Relaxed surfaces of Sr2Rh12Bi7 (P-6)

Miller indices refer to the conventional cell with roughly a = 10.8 Å, c = 4.2 Å. A slab's termination, or an adsorbate's site, needn't be the most stable one. Unless it was free, the lattice is the bulk crystal's, which may come from another functional.

A (10-10) slab (14 Bi, 24 Rh and 4 Sr atoms), relaxed in r2SCAN with the first 19 atoms held:
42
Lattice="4.2489 0 0 0 10.661 0 0 0 32.5201" pbc="T T F"
Rh 2.124 7.891 12.227
Bi 0 6.107 12.406
Rh 0 3.49 13.04
Rh 2.124 1.67 14.133
Rh 0 7.927 14.349
Bi 2.124 9.584 14.327
Sr 2.124 5.331 14.975
Rh 0 0.083 15.446
Bi 0 2.717 15.587
Bi 0 7.167 16.933
Rh 2.124 9.04 16.973
Rh 2.124 1.746 17.189
Rh 0 4.575 17.537
Bi 0 0 18.053
Rh 2.124 6.431 18.567
Bi 2.124 3.766 18.983
Rh 0 8.362 19.284
Rh 0 2.216 19.429
Rh 2.124 10.536 19.997
Bi 0 2.148 7.63
Bi 0 5.483 7.989
Rh 2.124 6.857 8.337
Rh 2.124 3.837 8.383
Rh 0 10.583 9.101
Rh 2.124 1.418 9.435
Bi 2.124 9.071 9.708
Rh 0 3.563 10.073
Rh 0 7.438 10.134
Rh 2.124 5.453 10.623
Bi 2.124 2.858 11.646
Sr 0 0.109 11.992
Bi 2.124 7.963 20.871
Sr 0 5.23 21.258
Rh 2.124 2.617 21.498
Bi 0 0.762 21.579
Rh 0 8.863 22.322
Rh 0 2.682 23.351
Rh 2.124 7.324 23.501
Bi 2.124 4.072 24.016
Sr 2.124 0.114 24.113
Rh 0 5.605 24.144
Bi 0 8.127 24.977

A (10-10) slab (28 Bi, 48 Rh and 8 Sr atoms), relaxed in r2SCAN with the first 42 atoms held:
84
Lattice="8.4977 0 0 0 10.661 0 0 0 33.8655" pbc="T T F"
Bi 2.124 2.642 12.962
Bi 6.373 2.642 12.962
Sr 0 0 13.243
Sr 4.249 0 13.243
Rh 2.124 7.891 13.572
Rh 6.373 7.891 13.572
Bi 0 6.107 13.752
Bi 4.249 6.107 13.752
Rh 0 3.49 14.385
Rh 4.249 3.49 14.385
Rh 2.124 1.67 15.478
Rh 6.373 1.67 15.478
Rh 0 7.927 15.694
Rh 4.249 7.927 15.694
Bi 2.124 9.584 15.672
Bi 6.373 9.584 15.672
Sr 2.124 5.331 16.321
Sr 6.373 5.331 16.321
Rh 0 0.083 16.792
Rh 4.249 0.083 16.792
Bi 0 2.717 16.933
Bi 4.249 2.717 16.933
Bi 0 7.167 18.278
Bi 4.249 7.167 18.278
Rh 2.124 9.04 18.318
Rh 6.373 9.04 18.318
Rh 2.124 1.746 18.535
Rh 6.373 1.746 18.535
Rh 0 4.575 18.883
Rh 4.249 4.575 18.883
Bi 0 0 19.398
Bi 4.249 0 19.398
Rh 2.124 6.431 19.912
Rh 6.373 6.431 19.912
Bi 2.124 3.766 20.329
Bi 6.373 3.766 20.329
Rh 0 8.362 20.629
Rh 4.249 8.362 20.629
Rh 0 2.216 20.774
Rh 4.249 2.216 20.774
Rh 2.124 10.536 21.342
Rh 6.373 10.536 21.342
Bi 0 8.283 8.399
Bi 0 2 8.955
Bi 4.249 2.04 9.039
Bi 4.249 5.487 9.299
Bi 0 5.234 9.452
Rh 2.182 3.753 9.745
Rh 6.315 3.753 9.745
Rh 2.02 6.82 9.683
Rh 6.478 6.82 9.683
Rh 0 10.3 10.14
Rh 4.249 10.295 10.126
Rh 2.118 1.231 10.727
Rh 6.38 1.231 10.727
Bi 2.173 9.033 11.119
Bi 6.325 9.033 11.119
Rh 0 3.29 11.421
Rh 4.249 7.29 11.417
Rh 4.249 3.461 11.466
Rh 0 7.395 11.465
Rh 2.1 5.309 12.027
Rh 6.398 5.309 12.027
Bi 2.116 7.99 22.194
Bi 6.382 7.99 22.194
Sr 0 5.219 22.499
Sr 4.249 5.226 22.677
Rh 2.108 2.578 22.847
Rh 6.39 2.578 22.847
Bi 0 0.592 22.894
Bi 4.249 0.791 22.949
Rh 4.249 8.866 23.64
Rh 0 8.329 23.975
Rh 0 2.529 24.667
Rh 2.239 7.084 24.698
Rh 6.259 7.084 24.698
Rh 4.249 2.669 24.759
Bi 2.016 4.097 25.288
Bi 6.481 4.097 25.288
Rh 0 6.021 25.26
Sr 2.087 10.488 25.352
Sr 6.411 10.488 25.352
Rh 4.249 5.374 25.651
Bi 4.249 7.949 26.27

A (11-20) slab (14 Bi, 24 Rh and 4 Sr atoms), relaxed in r2SCAN with the first 17 atoms held:
42
Lattice="4.2489 0 0 0 18.4655 0 0 0 25.7397" pbc="T T F"
Rh 2.124 6.669 10.853
Bi 0 0.508 11.177
Rh 0 12.781 11.87
Sr 2.124 3.078 11.953
Sr 0 9.233 11.953
Bi 0 15.388 11.953
Rh 2.124 17.332 12.078
Rh 0 5.639 12.709
Bi 2.124 11.662 13.031
Bi 2.124 7.086 13.518
Rh 2.124 14.308 13.574
Rh 0 1.142 13.794
Rh 0 16.619 14.252
Bi 0 3.69 14.567
Bi 2.124 18.184 14.642
Rh 2.124 9.562 14.724
Rh 0 11.684 14.687
Bi 2.124 2.013 7.55
Bi 2.124 16.397 8.186
Bi 2.124 9.047 8.791
Rh 2.124 4.263 8.889
Bi 0 13.211 9.062
Rh 0 2.352 9.216
Rh 0 7.632 9.327
Rh 0 10.549 9.384
Rh 2.124 0.269 9.509
Rh 0 16.726 9.747
Bi 0 5.096 10.102
Rh 2.124 11.639 10.335
Rh 2.124 14.561 10.253
Rh 0 7.469 15.095
Bi 0 14.24 15.294
Rh 2.124 5.289 15.602
Rh 2.124 2.176 15.784
Rh 2.124 15.94 16.248
Bi 0 9.714 16.619
Rh 2.124 7.832 16.839
Rh 0 3.305 17.045
Sr 0 0.089 17.218
Sr 2.124 12.565 17.219
Bi 0 5.979 17.413
Rh 0 15.3 17.635

A (11-21) slab (28 Bi, 48 Rh and 8 Sr atoms), relaxed in r2SCAN with the first 31 atoms held:
84
Lattice="11.4765 0 0 -3.3787 10.9679 0 0 0 28.5182" pbc="T T F"
Bi 5.803 0.793 12.053
Bi 9.809 1.83 12.208
Rh 7.427 3.06 12.547
Bi -1.592 9.773 12.512
Bi 5.574 8.405 12.714
Rh -1.243 4.291 13.146
Sr 1.573 2.131 13.198
Bi 3.813 4.691 13.212
Bi 8.098 5.787 13.198
Rh 7.333 10.486 13.263
Rh 0.734 10.489 13.669
Rh 1.337 5.574 13.818
Rh -1.086 7.437 13.771
Rh 4.933 2.365 14.173
Rh 3.848 7.135 14.345
Rh 6.04 5.071 14.631
Bi 1.44 8.162 14.827
Rh 9.808 1.867 14.902
Rh 7.263 7.928 14.937
Sr 3.933 10.508 14.859
Rh -1.883 10.128 15.139
Bi 7.376 2.923 15.375
Bi -0.095 3.961 15.53
Bi 3.36 0.936 15.834
Rh 9 5.191 15.869
Bi 7.147 10.536 16.036
Sr 3.146 4.261 16.52
Rh 0.33 6.421 16.468
Bi 5.386 6.821 16.535
Bi -1.806 7.917 16.52
Rh 0.808 1.648 16.586
Bi 5.799 2.657 8.06
Rh 3.425 1.187 8.207
Rh 1.108 2.785 8.178
Sr 0.918 5.938 8.278
Bi 0.655 9.512 8.425
Rh 3.542 3.966 8.504
Bi 9.934 3.278 8.559
Rh 3.215 8.705 8.63
Bi 5.033 10.672 8.65
Bi 4.306 6.391 9.229
Bi 8.147 7.192 9.166
Rh 5.926 0.354 9.463
Rh 6.612 4.894 9.474
Sr -3.062 10.83 9.522
Rh 7.804 2.484 9.951
Rh 5.843 8.449 10.003
Rh -0.96 8.184 10.213
Bi 2.59 2.407 10.348
Rh 9.071 4.998 10.5
Rh 0.038 3.365 10.705
Rh 0.059 10.841 10.766
Rh 2.501 5.109 10.93
Rh 5.19 3.226 10.997
Sr 2.352 8.402 11.432
Rh 4.87 10.769 11.38
Bi -0.015 6.028 11.526
Rh 5.612 5.905 11.69
Rh 8.039 7.994 11.785
Rh 5.614 1.85 17.129
Rh 2.857 7.582 17.12
Rh 0.286 9.512 17.174
Rh 6.46 4.541 17.551
Rh 5.453 9.293 17.717
Bi 2.895 10.242 17.735
Rh 7.578 7.371 17.972
Rh -0.195 3.939 18.159
Rh -2.532 10.074 18.203
Rh 3.057 1.097 18.46
Bi 8.984 5.133 18.663
Sr 8.447 1.697 18.804
Bi 1.278 6.102 19.023
Rh -1.06 7.501 19.053
Bi 0.589 1.675 19.331
Rh 2.362 3.712 19.315
Bi 4.905 3.03 19.502
Rh 1.902 8.614 19.576
Rh 5.447 0.4 19.884
Sr 4.677 6.597 19.893
Bi 7.008 9.267 19.991
Rh 4.258 9.753 20.048
Bi -0.341 9.92 20.081
Rh 6.959 4.534 20.207
Rh 8.031 6.875 20.531

A (21-30) slab (21 Bi, 36 Rh and 6 Sr atoms), relaxed in r2SCAN with the first 27 atoms held:
63
Lattice="4.2489 0 0 0 28.2064 0 0 0 27.1852" pbc="T T F"
Bi 2.124 2.589 11.941
Rh 2.124 5.29 11.975
Rh 2.124 14.94 12.118
Rh 0 7.687 12.204
Bi 0 19.492 12.229
Bi 2.124 9.298 12.291
Sr 2.124 22.162 12.506
Rh 2.124 11.953 12.77
Rh 0 24.821 12.764
Bi 2.124 26.394 13.285
Rh 2.124 18.05 13.424
Rh 0 2.924 13.564
Bi 0 16.118 13.669
Bi 0 5.604 13.822
Rh 2.124 0.846 14.001
Rh 0 13.543 14.08
Rh 2.124 7.348 14.236
Rh 0 20.61 14.679
Rh 0 27.124 14.723
Sr 0 10.074 14.832
Bi 0 23.257 14.957
Bi 2.124 12.662 15.431
Rh 2.124 15.364 15.465
Rh 2.124 25.014 15.608
Bi 0 1.36 15.718
Rh 0 17.761 15.694
Bi 2.124 19.372 15.781
Bi 0 3.38 7.927
Bi 2.124 27.33 8.333
Rh 0 0.76 8.595
Rh 0 26.082 9.229
Rh 2.124 2.023 9.349
Rh 2.124 4.666 9.26
Bi 0 6.354 9.569
Rh 0 14.961 9.716
Bi 2.124 16.603 9.709
Rh 0 20.947 10.12
Bi 0 23.639 10.224
Rh 2.124 7.538 10.347
Rh 2.124 19.225 10.535
Rh 0 3.769 10.713
Rh 2.124 25.255 10.819
Rh 0 17.125 11.258
Rh 0 10.482 11.369
Bi 0 13.074 11.444
Sr 0 28.187 11.388
Sr 2.124 4.232 16.024
Rh 0 6.781 16.121
Rh 2.124 22.046 16.262
Rh 2.124 27.758 16.404
Bi 2.124 7.941 17.071
Rh 0 13.113 17.123
Bi 0 15.837 17.524
Rh 0 23.698 17.511
Rh 2.124 17.441 17.59
Bi 0 26.566 17.556
Rh 0 9.32 17.67
Rh 2.124 11.155 17.671
Sr 0 20.063 18.253
Rh 2.124 25.334 18.318
Bi 2.124 22.778 18.915
Sr 2.124 13.913 19.17
Bi 0 11.353 19.333
